Relaxed point defects in Ga2O3 (C2/m)

Each is one defect in a periodic cell, named by the atoms that it adds and removes. Nearby atoms may have rearranged, and its site needn't be the most stable one. Unless it was free, the lattice is the bulk crystal's, which may come from another functional.

One interstitial Ag atom (AgGa32O48, charge +1), loosely relaxed in r2SCAN:
81
Lattice="7.5162 1.5195 -5.6376 -6.1277 7.5977 -0.0024 4.7393 7.5977 5.6424" pbc="T T T"
O 3.428 6.092 -5.286
Ga 5.258 3.005 -4.612
Ga 5.261 6.105 -4.608
O 7.153 2.95 -4.359
O 1.085 7.571 -4.284
Ga 2.093 6.066 -3.978
Ga 2.084 9.086 -3.994
O 4.908 1.483 -3.472
O 5.002 4.556 -3.464
O 4.915 7.628 -3.452
Ag 3.833 11.998 -2.674
O 2.602 3.043 -2.201
O 7.979 4.574 -2.228
O 2.587 6.084 -2.212
O 8.69 7.538 -2.221
O 2.52 9.14 -2.211
Ga 5.495 4.551 -1.703
Ga -0.706 6.044 -1.696
Ga 5.348 7.624 -1.685
Ga -0.767 9.045 -1.712
Ga 5.621 10.602 -1.544
O 0.309 4.543 -1.41
O 0.285 7.567 -1.411
O 6.3 6.14 -1.264
O 6.48 9.039 -1.343
O 0.168 10.547 -1.29
O 6.5 12.191 -1.318
Ga 2.224 4.564 -1.06
Ga 2.182 7.588 -1.053
Ga 8.377 9.083 -1.066
Ga 2.194 1.538 -1.032
Ga 8.197 6.123 -0.996
Ga 2.053 10.575 -0.986
O 4.121 4.562 -0.38
O -2.033 6.104 -0.376
O 4.058 7.632 -0.353
O 10.216 9.084 -0.382
O 4.103 10.642 -0.404
O 4.086 13.644 -0.427
O -2.042 9.115 -0.349
O 2.068 6.051 0.345
O 2.027 9.104 0.348
O 8.159 10.632 0.349
O 2.037 12.158 0.321
O 2.009 3.048 0.353
O -4.071 7.638 0.377
O 8.17 7.587 0.357
Ga -2.01 10.665 0.89
Ga 3.971 6.106 1.011
Ga -2.163 7.587 1.019
Ga 3.918 9.116 1.033
Ga 3.935 12.149 0.998
Ga 3.926 15.169 1.021
O -0.36 4.639 1.278
O -0.252 7.581 1.334
Ga 0.443 3.036 1.437
O 5.863 6.11 1.418
O 5.828 9.142 1.365
O -0.186 10.672 1.38
O 5.833 12.149 1.373
Ga 0.734 6.072 1.64
Ga 6.84 7.64 1.677
Ga 0.71 9.104 1.675
Ga 6.843 10.644 1.681
Ga 0.76 12.206 1.691
O 3.755 4.579 2.192
O 3.558 7.599 2.193
O -2.231 9.104 2.219
O 3.528 10.64 2.159
O 3.553 13.651 2.169
O 1.181 9.104 3.442
O 1.211 15.238 3.442
O 1.223 12.186 3.455
Ga 4.026 10.644 3.919
Ga 4.042 7.628 3.959
Ga -1.97 12.219 4.017
O 5.039 9.143 4.234
O -1.041 13.748 4.297
Ga 0.877 10.65 4.592
Ga 0.854 13.717 4.591
O 2.726 10.634 5.267

One interstitial Ag atom (AgGa32O48, charge +3), loosely relaxed in r2SCAN:
81
Lattice="7.5162 1.5195 -5.6376 -6.1277 7.5977 -0.0024 4.7393 7.5977 5.6424" pbc="T T T"
O 3.409 6.072 -5.287
Ga 5.334 3.069 -4.658
Ga 5.281 6.068 -4.579
O 7.241 3.055 -4.334
O 1.062 7.556 -4.277
Ga 2.062 6.052 -3.997
Ga 8.108 4.631 -3.93
Ga 1.965 9.09 -3.882
O 5.039 1.516 -3.532
O 4.998 4.52 -3.417
O 4.908 7.57 -3.433
O 2.646 2.928 -2.226
O 2.592 6.029 -2.24
O 8.628 7.639 -2.239
O 2.654 9.102 -2.2
O 2.586 12.185 -2.222
Ga 3.988 1.522 -2.139
Ga 5.525 10.663 -1.769
Ga 5.512 7.528 -1.721
Ga 5.451 4.47 -1.63
Ga -0.679 6.15 -1.639
O 0.318 4.587 -1.431
O 6.446 6.004 -1.362
O 0.367 7.654 -1.354
O 0.374 10.561 -1.36
O 6.426 12.201 -1.382
O 6.385 9.102 -1.333
Ga 8.339 6.091 -1.072
Ga 2.299 7.548 -1.118
Ga 2.31 10.668 -1.109
Ga 2.209 4.571 -1.043
Ga 8.286 9.091 -0.998
Ga 1.863 1.516 -0.68
O 4.063 4.517 -0.362
O -2.072 6.112 -0.379
O 4.187 7.509 -0.392
O 10.2 9.112 -0.378
O 4.197 10.709 -0.405
O 4.082 13.686 -0.367
O -2.324 9.118 -0.323
Ag -0.014 9.117 -0.018
O 2.045 6.118 0.345
O 8.161 7.575 0.346
O 2.293 9.118 0.301
O 1.918 3.131 0.377
O -4.222 7.523 0.389
O 8.159 10.647 0.366
O 2.046 12.123 0.358
Ga 4.231 9.12 0.681
Ga 3.899 6.066 1.022
Ga 3.878 12.18 1.043
Ga 3.931 15.149 1.002
Ga -2.331 7.565 1.091
Ga -2.321 10.682 1.101
O -0.341 4.635 1.344
O -0.394 7.675 1.331
O -0.387 10.577 1.327
O 5.787 6.052 1.41
O 5.899 9.09 1.42
O 5.769 12.128 1.423
Ga 0.655 6.168 1.612
Ga 6.836 7.519 1.633
Ga 6.824 10.661 1.638
Ga 0.653 12.085 1.617
Ga 2.097 9.123 2.116
O 3.517 4.609 2.221
O 3.457 7.719 2.202
O -2.675 9.13 2.182
O 3.454 10.527 2.211
O 3.547 13.685 2.231
O 1.164 12.149 3.391
O 1.26 15.302 3.408
O 1.063 9.127 3.519
Ga 4.013 7.579 3.984
Ga 4.007 10.718 3.988
Ga -2.09 12.186 3.979
O 4.949 9.147 4.192
O -1.058 13.71 4.196
Ga 0.78 10.688 4.626
Ga 0.833 13.655 4.579
O 2.683 10.663 5.277

One interstitial Ag atom (AgGa32O48, charge -1), relaxed in r2SCAN:
81
Lattice="7.5162 1.5195 -5.6376 -6.1277 7.5977 -0.0024 4.7393 7.5977 5.6424" pbc="T T T"
O 3.441 6.086 -5.284
Ga 5.272 3.004 -4.611
Ga 5.27 6.093 -4.592
O 7.166 2.942 -4.412
O 1.095 7.571 -4.271
Ga 2.103 6.063 -3.983
Ga 2.095 9.089 -4.001
O 4.931 1.479 -3.472
O 4.996 4.544 -3.454
O 4.919 7.62 -3.451
Ag 3.751 12.178 -2.479
O 7.759 4.533 -2.259
O 2.614 3.031 -2.226
O 2.601 6.083 -2.22
O 8.671 7.552 -2.225
O 2.521 9.121 -2.214
Ga 5.592 4.543 -1.709
Ga -0.703 6.024 -1.69
Ga 5.346 7.666 -1.682
Ga -0.778 9.02 -1.703
Ga 5.564 10.648 -1.607
O 0.336 4.534 -1.427
O 0.285 7.546 -1.408
O 6.469 9.096 -1.365
O 6.544 12.183 -1.31
O 6.282 6.192 -1.214
O 0.154 10.491 -1.214
Ga 2.265 4.555 -1.078
Ga 2.181 7.579 -1.054
Ga 8.369 9.097 -1.073
Ga 2.204 1.533 -1.047
Ga 8.178 6.128 -1.007
Ga 2.057 10.568 -1.007
O 4.154 4.555 -0.396
O -2.026 6.093 -0.37
O 4.054 7.642 -0.352
O -2.053 9.095 -0.353
O 10.219 9.083 -0.388
O 4.106 10.633 -0.364
O 4.125 13.678 -0.367
O 2.031 3.047 0.322
O 2.069 6.052 0.325
O 8.172 7.603 0.348
O 2.024 9.099 0.348
O 8.177 10.624 0.345
O 2.027 12.165 0.313
O -4.078 7.616 0.351
Ga -2.07 10.658 0.928
Ga 3.984 6.108 0.988
Ga -2.173 7.588 1.016
Ga 3.916 9.123 1.038
Ga 3.932 12.154 1.006
Ga 3.935 15.166 1.018
O -0.351 4.628 1.244
O -0.261 7.581 1.344
Ga 0.492 3.024 1.45
O 5.869 6.112 1.442
O 5.831 9.131 1.364
O -0.225 10.662 1.434
O 5.836 12.147 1.38
Ga 0.736 6.064 1.625
Ga 6.854 7.635 1.673
Ga 0.709 9.106 1.668
Ga 6.846 10.637 1.658
Ga 0.75 12.194 1.69
O 3.75 4.613 2.175
O 3.56 7.601 2.186
O -2.359 9.101 2.185
O 3.521 10.647 2.172
O 3.545 13.652 2.182
O 1.217 9.102 3.43
O 1.234 15.231 3.434
O 1.239 12.185 3.453
Ga 4.039 10.64 3.924
Ga 4.041 7.618 3.953
Ga -1.945 12.205 4.012
O 5.053 9.133 4.203
O -1.028 13.746 4.296
Ga 0.904 10.64 4.584
Ga 0.866 13.712 4.588
O 2.738 10.632 5.27

One interstitial Ag atom (AgGa32O48, charge +2, atomic moments summing to 0.9 μB), relaxed in r2SCAN:
81
Lattice="7.5162 1.5195 -5.6376 -6.1277 7.5977 -0.0024 4.7393 7.5977 5.6424" pbc="T T T"
O 3.439 6.156 -5.27
Ga 5.224 3.07 -4.607
Ga 5.294 6.127 -4.593
O 0.977 7.45 -4.353
O 7.112 3.081 -4.336
Ga 1.757 9.049 -4.236
Ga 8.142 4.569 -4.019
Ga 2.09 6.024 -3.993
O 4.93 1.503 -3.478
O 4.875 4.614 -3.466
O 4.989 7.738 -3.417
Ag 3.749 9.896 -2.82
O 2.058 9.03 -2.29
O 2.601 3.036 -2.166
O 2.531 6.069 -2.217
O 8.745 7.561 -2.192
O 2.503 12.033 -2.235
Ga 5.333 4.6 -1.703
Ga -0.738 6.025 -1.709
Ga -0.767 9.085 -1.709
Ga 5.478 7.608 -1.63
O 0.283 4.535 -1.383
O 6.426 6.059 -1.409
O 0.198 7.558 -1.351
O 0.133 10.655 -1.394
Ga 5.751 10.724 -1.409
O 6.515 9.09 -1.318
O 6.526 12.325 -1.302
Ga 8.327 6.051 -1.063
Ga 2.18 1.536 -1.009
Ga 2.181 4.554 -1.042
Ga 2.107 7.531 -1.027
Ga 8.401 9.1 -1.044
Ga 1.943 10.667 -0.927
O -2.036 6.101 -0.35
O 4.053 7.638 -0.423
O 10.231 9.117 -0.365
O 4.134 10.603 -0.433
O 4.059 13.618 -0.389
O 4.066 4.596 -0.348
O -2.039 9.113 -0.318
O 2.037 6.062 0.335
O 8.142 7.572 0.347
O 2.015 9.144 0.301
O 2.016 12.155 0.331
O 2.052 3.018 0.411
O -4.145 7.651 0.42
O 8.132 10.654 0.354
Ga -1.982 7.589 0.915
Ga 3.925 6.101 1.031
Ga 3.925 9.121 0.993
Ga -2.129 10.723 1.01
Ga 3.919 12.142 1.02
Ga 3.833 15.14 1.029
O -0.218 10.699 1.326
O -0.323 4.597 1.394
O 5.825 6.121 1.368
O -0.165 7.6 1.368
O 5.823 9.125 1.382
O 5.82 12.11 1.364
Ga 0.763 6.06 1.683
Ga 6.834 7.624 1.689
Ga 0.737 9.166 1.69
Ga 6.841 10.619 1.715
Ga 0.721 12.228 1.692
O 3.579 4.587 2.204
O 3.507 7.621 2.151
O 3.525 10.625 2.155
O 3.49 13.626 2.182
O -2.075 9.229 2.278
O 1.235 12.222 3.443
O 1.173 9.148 3.46
O 1.196 15.229 3.467
Ga 4.005 7.635 3.912
Ga 4.012 10.631 3.934
Ga -2.103 12.231 3.977
O 5.024 9.13 4.243
O -1.097 13.745 4.259
Ga 0.892 10.705 4.595
Ga 0.804 13.708 4.599
O 2.708 10.677 5.279

One interstitial Li atom (Ga32LiO48, charge +1), loosely relaxed in r2SCAN:
81
Lattice="7.5162 1.5195 -5.6376 -6.1277 7.5977 -0.0024 4.7393 7.5977 5.6424" pbc="T T T"
O 3.442 6.107 -5.309
Ga 5.285 3.035 -4.625
Ga 5.295 6.108 -4.617
O 7.18 3.03 -4.326
O 1.056 7.526 -4.32
Ga 1.975 9.061 -4.075
Ga 2.104 6.041 -4.011
O 4.939 1.5 -3.476
O 4.942 4.572 -3.48
O 4.956 7.631 -3.449
Li 3.528 10.617 -2.749
O 2.493 9.16 -2.277
O 2.497 12.087 -2.278
O 2.598 3.042 -2.2
O 2.575 6.077 -2.24
O 8.736 7.567 -2.237
Ga 5.388 4.565 -1.704
Ga -0.694 6.064 -1.697
Ga 5.453 7.587 -1.686
Ga -0.749 9.086 -1.698
Ga 5.654 10.647 -1.565
O 0.305 4.545 -1.401
O 6.432 6.056 -1.415
O 0.296 7.593 -1.424
O 6.5 9.064 -1.361
O 0.213 10.624 -1.408
O 6.499 12.228 -1.356
Ga 2.208 4.564 -1.059
Ga 8.338 6.056 -1.094
Ga 2.205 7.597 -1.098
Ga 8.394 9.09 -1.071
Ga 2.199 1.529 -1.039
Ga 2.041 10.629 -0.953
O 4.103 10.628 -0.477
O 4.088 4.568 -0.37
O -2.028 6.106 -0.381
O 4.092 7.617 -0.407
O 10.24 9.104 -0.383
O 4.089 13.636 -0.406
O -2.039 9.118 -0.345
O 2.051 6.079 0.316
O 8.176 7.57 0.327
O 2.033 9.118 0.314
O 8.17 10.637 0.328
O 2.037 12.149 0.311
O 2.04 3.023 0.384
O -4.092 7.633 0.379
Ga 3.932 6.088 1.016
Ga -2.151 7.593 1.014
Ga 3.944 9.115 0.986
Ga -2.148 10.665 1.014
Ga 3.943 12.145 0.994
Ga 3.896 15.159 1.019
O -0.322 4.614 1.335
O 5.839 6.101 1.35
O -0.254 7.601 1.338
O 5.845 9.127 1.343
O -0.244 10.668 1.332
O 5.845 12.122 1.344
Ga 0.589 3.073 1.566
Ga 0.739 6.092 1.634
Ga 6.847 7.612 1.645
Ga 0.709 9.129 1.651
Ga 6.863 10.624 1.671
Ga 0.721 12.195 1.652
O 3.561 10.627 2.136
O 3.593 4.562 2.186
O 3.557 7.609 2.16
O -2.345 9.134 2.245
O 3.555 13.641 2.173
O 1.177 9.122 3.421
O 1.225 12.189 3.41
O 1.192 15.223 3.423
Ga 4.047 7.615 3.928
Ga 4.035 10.639 3.914
Ga -2.067 12.188 3.956
O 5.042 9.132 4.231
O -1.071 13.707 4.245
Ga 0.877 10.669 4.567
Ga 0.837 13.7 4.569
O 2.724 10.649 5.253

One interstitial F atom (FGa32O48, charge -1), loosely relaxed in r2SCAN:
81
Lattice="7.5162 1.5195 -5.6376 -6.1277 7.5977 -0.0024 4.7393 7.5977 5.6424" pbc="T T T"
O 3.443 6.074 -5.282
Ga 5.316 3.028 -4.621
Ga 5.321 6.071 -4.603
O 7.225 3.004 -4.333
O 1.091 7.599 -4.266
Ga 8.179 4.548 -3.997
Ga 2.084 6.078 -4.009
Ga 2.103 9.107 -3.991
O 4.945 1.506 -3.472
O 4.959 7.592 -3.465
O 5.026 4.547 -3.441
O 2.552 3.026 -2.22
O 7.981 4.557 -2.175
O 2.574 6.095 -2.244
O 8.691 7.575 -2.223
O 2.575 9.142 -2.216
F 4.128 12.162 -2.157
Ga 5.616 4.557 -1.697
Ga -0.693 6.037 -1.685
Ga 5.399 7.682 -1.692
Ga -0.753 9.062 -1.701
Ga 5.368 10.722 -1.709
O 0.333 4.537 -1.408
O 0.291 7.569 -1.419
O 6.404 9.186 -1.39
O 6.347 6.193 -1.264
O 0.224 10.524 -1.263
O 6.483 12.175 -1.347
Ga 2.274 4.567 -1.086
Ga 2.19 7.599 -1.064
Ga 8.312 9.125 -1.068
Ga 2.196 1.511 -1.04
Ga 8.271 6.103 -1.022
Ga 2.144 10.616 -1.012
O 4.147 4.549 -0.435
O -2.029 6.062 -0.38
O 4.072 7.628 -0.381
O -2.064 9.086 -0.403
O 10.212 9.124 -0.386
O 4.059 10.583 -0.309
O 4.058 13.743 -0.321
O 2.066 6.069 0.296
O -4.097 7.567 0.33
O 8.149 7.643 0.34
O 2.047 3.03 0.384
O 2.011 9.097 0.351
O 8.173 10.646 0.359
O 2.026 12.161 0.365
Ga 3.998 6.11 0.941
Ga -2.156 7.556 0.978
Ga 3.906 9.132 1.048
Ga -2.176 10.649 1.021
Ga 3.906 12.153 1.035
Ga 3.925 15.189 1.015
O -0.282 4.576 1.296
O -0.241 7.556 1.318
O 5.879 6.11 1.386
O 5.824 9.128 1.378
O -0.277 10.646 1.404
O 5.815 12.16 1.367
Ga 0.76 6.055 1.623
Ga 6.819 10.644 1.644
Ga 6.845 7.63 1.666
Ga 0.681 9.104 1.66
Ga 0.699 12.171 1.687
O 3.706 4.663 2.088
O -2.397 9.029 2.095
O 3.57 7.6 2.172
O 3.54 10.644 2.219
O 3.541 13.672 2.2
O 1.199 9.107 3.422
O 1.215 12.165 3.442
O 1.177 15.192 3.435
Ga 4.036 7.564 3.948
Ga -2.151 12.107 3.917
Ga 4.054 10.623 3.976
O 5.038 9.093 4.242
O -1.116 13.638 4.259
Ga 0.827 10.634 4.576
Ga 0.792 13.667 4.587
O 2.713 10.631 5.273

One interstitial F atom (FGa32O48, charge +1), loosely relaxed in r2SCAN:
81
Lattice="7.5162 1.5195 -5.6376 -6.1277 7.5977 -0.0024 4.7393 7.5977 5.6424" pbc="T T T"
O 3.45 6.081 -5.331
Ga 5.383 5.998 -4.684
Ga 5.32 3.031 -4.629
O 7.251 3.058 -4.266
O 1.118 7.604 -4.263
Ga 2.078 9.127 -4.112
Ga 2.152 6.097 -3.995
O 5.167 7.49 -3.583
O 4.968 1.523 -3.469
O 4.957 4.538 -3.483
O 4.039 9.248 -2.391
O 2.61 3.05 -2.221
O 2.62 6.134 -2.214
O 8.728 7.615 -2.23
O 2.583 9.175 -2.211
O 2.628 12.152 -2.194
Ga 5.484 4.612 -1.738
Ga -0.624 6.098 -1.727
Ga 5.337 7.654 -1.745
Ga -0.68 9.139 -1.712
Ga 5.346 10.589 -1.559
O 0.353 4.573 -1.414
O 6.427 6.144 -1.415
O 0.357 7.638 -1.428
O 6.438 9.124 -1.426
O 0.328 10.66 -1.435
O 6.379 12.115 -1.414
Ga 2.249 1.531 -1.074
Ga 2.244 4.578 -1.09
Ga 8.335 6.129 -1.061
Ga 8.332 9.13 -1.075
Ga 2.202 7.548 -0.939
Ga 2.163 10.755 -0.918
O -1.992 6.059 -0.475
O 4.136 4.612 -0.433
O -1.982 9.114 -0.378
O 10.243 9.135 -0.367
O 4.108 13.708 -0.374
O 4.083 7.596 -0.322
O 4.05 10.716 -0.245
O 8.175 7.634 0.328
O 2.034 9.143 0.333
O 8.168 10.647 0.325
O 2.128 3.014 0.351
O 2.043 6.06 0.357
O -4.008 7.615 0.363
O 2.028 12.24 0.358
Ga -2.117 7.48 0.894
Ga -2.091 10.774 0.866
Ga 3.937 15.21 1
Ga 3.946 6.13 1.052
Ga 3.922 9.153 1.086
Ga 3.952 12.198 1.068
O -0.216 4.504 1.301
O -0.263 7.606 1.313
O -0.233 10.679 1.28
O 5.841 6.127 1.373
O 5.836 9.158 1.36
O 5.866 12.192 1.383
Ga 6.846 7.642 1.636
Ga 0.792 3.027 1.661
Ga 0.687 6.058 1.659
Ga 0.698 9.138 1.656
Ga 6.855 10.665 1.651
Ga 0.701 12.21 1.659
F -2.229 9.28 2.107
O 3.623 4.573 2.155
O 3.555 7.632 2.213
O 3.555 10.673 2.231
O 3.575 13.713 2.176
O 1.183 9.127 3.412
O 1.16 12.135 3.416
O 1.185 15.207 3.416
Ga -2.082 12.154 3.946
Ga 4.063 7.608 3.969
Ga 4.082 10.646 3.978
O 5.076 9.122 4.28
O -1.077 13.679 4.264
Ga 0.84 13.657 4.535
Ga 0.794 10.623 4.571
O 2.724 10.621 5.252

One interstitial F atom (FGa32O48, charge +3), loosely relaxed in r2SCAN:
81
Lattice="7.5162 1.5195 -5.6376 -6.1277 7.5977 -0.0024 4.7393 7.5977 5.6424" pbc="T T T"
O 3.495 6.141 -5.277
Ga 5.389 5.915 -4.812
Ga 5.297 3.015 -4.634
O 7.214 3.077 -4.294
O 1.079 7.56 -4.31
Ga 1.984 9.114 -4.267
Ga 2.13 6.069 -3.993
O 4.948 1.516 -3.474
O 4.947 4.579 -3.511
O 4.676 7.987 -3.176
O 4.008 9.109 -2.539
O 2.595 8.939 -2.397
O 2.617 3.047 -2.224
O 2.57 6.083 -2.209
O 8.744 7.603 -2.219
O 2.616 12.125 -2.222
Ga 5.449 4.575 -1.755
Ga -0.653 6.067 -1.705
Ga -0.682 9.131 -1.726
O 6.479 6.073 -1.454
O 0.336 10.643 -1.472
Ga 5.528 10.684 -1.491
O 0.317 4.548 -1.367
O 0.306 7.614 -1.391
Ga 5.545 7.606 -1.417
O 6.496 9.151 -1.396
O 6.475 12.214 -1.4
Ga 2.238 1.549 -1.082
Ga 2.227 4.555 -1.08
Ga 8.393 6.091 -1.072
Ga 8.406 9.133 -1.076
Ga 2.169 7.494 -0.959
Ga 2.159 10.752 -0.936
O 4.137 4.618 -0.423
O 10.26 9.126 -0.365
O -1.974 9.166 -0.354
O 4.077 10.639 -0.374
O 4.122 13.671 -0.374
O -1.971 6.054 -0.315
O 4.08 7.601 -0.318
O 8.177 7.607 0.318
O -4.005 7.653 0.346
O 2.027 9.129 0.252
O 8.18 10.659 0.304
O 2.097 3.044 0.364
O 2.034 6.058 0.365
O 2.053 12.203 0.351
Ga -2.092 7.62 0.815
Ga -2.105 10.8 0.902
Ga 3.938 9.133 1.049
Ga 3.955 12.187 1.05
Ga 3.911 15.18 1.017
Ga 3.948 6.123 1.07
O 5.86 9.125 1.346
O -0.237 10.683 1.304
O 5.864 12.154 1.348
O -0.328 4.581 1.408
O 5.861 6.135 1.351
O -0.311 7.61 1.397
Ga 0.722 9.145 1.62
Ga 6.873 10.641 1.645
Ga 0.734 3.061 1.65
Ga 0.71 6.088 1.673
Ga 6.894 7.628 1.681
Ga 0.722 12.214 1.662
O 3.615 4.59 2.176
O 3.53 7.635 2.193
F -2.29 9.311 2.215
O 3.565 10.649 2.161
O 3.56 13.68 2.195
O 1.205 9.122 3.379
O 1.222 12.178 3.425
O 1.262 15.205 3.448
Ga 4.051 7.619 3.939
Ga 4.1 10.62 3.905
Ga -2.068 12.201 3.956
O 5.084 9.111 4.252
O -1.058 13.715 4.258
Ga 0.856 10.629 4.52
Ga 0.838 13.675 4.558
O 2.74 10.59 5.187

One interstitial F atom (FGa32O48, atomic moments summing to 0.9 μB), loosely relaxed in r2SCAN:
81
Lattice="7.5162 1.5195 -5.6376 -6.1277 7.5977 -0.0024 4.7393 7.5977 5.6424" pbc="T T T"
O 3.432 6.077 -5.282
Ga 5.312 3.041 -4.602
Ga 5.323 6.07 -4.604
O 7.193 3.036 -4.314
O 1.107 7.62 -4.302
Ga 8.26 4.518 -3.975
Ga 2.077 6.091 -3.992
Ga 2.134 9.15 -3.975
O 4.946 1.517 -3.45
O 4.953 7.628 -3.459
F 3.465 10.632 -3.461
O 4.946 4.567 -3.449
O 2.583 3.027 -2.232
O 2.543 6.076 -2.215
O 8.694 7.609 -2.201
O 2.371 9.035 -2.143
O 2.375 12.24 -2.146
Ga 5.452 4.583 -1.692
Ga -0.712 6.041 -1.696
Ga 5.369 7.62 -1.672
Ga -0.692 9.107 -1.693
Ga 5.507 10.65 -1.539
O 0.3 4.539 -1.41
O 0.252 10.639 -1.351
O 6.372 6.13 -1.348
O 0.234 7.562 -1.343
O 6.427 9.096 -1.336
O 6.433 12.2 -1.342
Ga 2.205 1.512 -1.069
Ga 2.204 4.554 -1.083
Ga 2.167 10.638 -1.072
Ga 8.282 6.117 -1.012
Ga 2.142 7.565 -1.011
Ga 8.343 9.121 -1.046
O 4.104 4.595 -0.392
O -2.029 6.034 -0.383
O 4.056 7.613 -0.352
O -2.04 9.113 -0.367
O 10.211 9.119 -0.369
O 4.064 10.642 -0.396
O 4.075 13.681 -0.363
O 2.057 3.089 0.285
O -4.071 7.539 0.287
O 2.034 6.067 0.35
O 8.161 7.607 0.358
O 2.024 9.13 0.379
O 8.157 10.641 0.35
O 2.031 12.164 0.373
Ga -2.163 7.533 0.929
Ga -2.17 10.704 0.926
Ga 3.919 6.087 1.034
Ga 3.907 12.161 1.033
Ga 3.938 15.202 1.034
Ga 3.888 9.111 1.051
O -0.284 4.533 1.349
O -0.27 7.573 1.341
O -0.282 10.66 1.342
O 5.817 6.083 1.382
O 5.807 9.128 1.359
O 5.819 12.158 1.355
Ga 6.81 7.61 1.648
Ga 0.71 6.043 1.668
Ga 0.686 9.12 1.659
Ga 6.819 10.641 1.656
Ga 0.708 12.175 1.669
O 3.551 4.533 2.181
O 3.547 7.589 2.208
O -2.088 9.123 2.194
O 3.563 10.638 2.193
O 3.564 13.681 2.181
O 1.127 9.13 3.436
O 1.186 12.158 3.433
O 1.182 15.191 3.407
Ga 4.037 7.591 3.978
Ga 4.041 10.621 3.969
Ga -2.125 12.166 3.96
O 5.043 9.106 4.242
O -1.101 13.665 4.229
Ga 0.829 10.655 4.603
Ga 0.804 13.669 4.576
O 2.701 10.628 5.267

One interstitial F atom (FGa32O48, charge +2, atomic moments summing to 0.9 μB), loosely relaxed in r2SCAN:
81
Lattice="7.5162 1.5195 -5.6376 -6.1277 7.5977 -0.0024 4.7393 7.5977 5.6424" pbc="T T T"
O 3.456 6.114 -5.31
Ga 5.348 6.024 -4.683
Ga 5.306 3.045 -4.624
O 7.226 3.078 -4.278
O 1.092 7.584 -4.284
Ga 2.013 9.128 -4.228
Ga 2.133 6.084 -3.994
O 4.96 1.529 -3.465
O 4.947 4.564 -3.481
O 5.117 7.585 -3.502
O 3.943 9.094 -2.484
O 2.563 9.057 -2.312
O 2.618 3.046 -2.216
O 2.597 6.114 -2.211
O 8.737 7.614 -2.22
O 2.607 12.14 -2.205
Ga 5.47 4.59 -1.733
Ga -0.639 6.079 -1.719
Ga -0.687 9.129 -1.709
Ga 5.423 7.616 -1.644
Ga 5.49 10.653 -1.518
O 0.341 4.56 -1.401
O 6.452 6.103 -1.401
O 0.332 7.622 -1.411
O 6.46 9.128 -1.42
O 0.332 10.643 -1.442
O 6.445 12.187 -1.403
Ga 2.24 1.539 -1.073
Ga 2.236 4.562 -1.082
Ga 8.36 6.115 -1.062
Ga 8.372 9.133 -1.069
Ga 2.18 7.51 -0.931
Ga 2.157 10.761 -0.921
O 4.134 4.606 -0.42
O -1.987 6.064 -0.425
O 10.252 9.139 -0.362
O 4.112 13.687 -0.374
O 4.088 7.586 -0.327
O -1.98 9.132 -0.345
O 4.072 10.664 -0.35
O -4.008 7.626 0.349
O 8.18 7.626 0.325
O 2.042 9.144 0.287
O 8.172 10.655 0.318
O 2.105 3.026 0.363
O 2.04 6.052 0.365
O 2.047 12.215 0.363
Ga -2.097 7.534 0.86
Ga -2.109 10.778 0.895
Ga 3.919 15.203 1.014
Ga 3.953 6.123 1.058
Ga 3.941 9.137 1.056
Ga 3.955 12.194 1.056
O -0.273 4.556 1.348
O -0.266 7.628 1.343
O 5.851 9.147 1.348
O -0.245 10.676 1.306
O 5.852 6.128 1.375
O 5.863 12.17 1.362
Ga 6.867 7.637 1.649
Ga 0.729 9.152 1.643
Ga 0.751 3.057 1.656
Ga 0.697 6.083 1.671
Ga 6.868 10.654 1.657
Ga 0.707 12.208 1.663
O 3.614 4.581 2.168
O 3.539 7.635 2.196
F -2.309 9.287 2.197
O 3.57 10.658 2.186
O 3.569 13.699 2.182
O 1.199 9.133 3.406
O 1.201 12.16 3.416
O 1.218 15.217 3.424
Ga 4.051 7.623 3.948
Ga 4.072 10.643 3.952
Ga -2.077 12.189 3.951
O 5.071 9.126 4.267
O -1.07 13.708 4.259
Ga 0.842 13.672 4.533
Ga 0.842 10.644 4.562
O 2.729 10.639 5.249
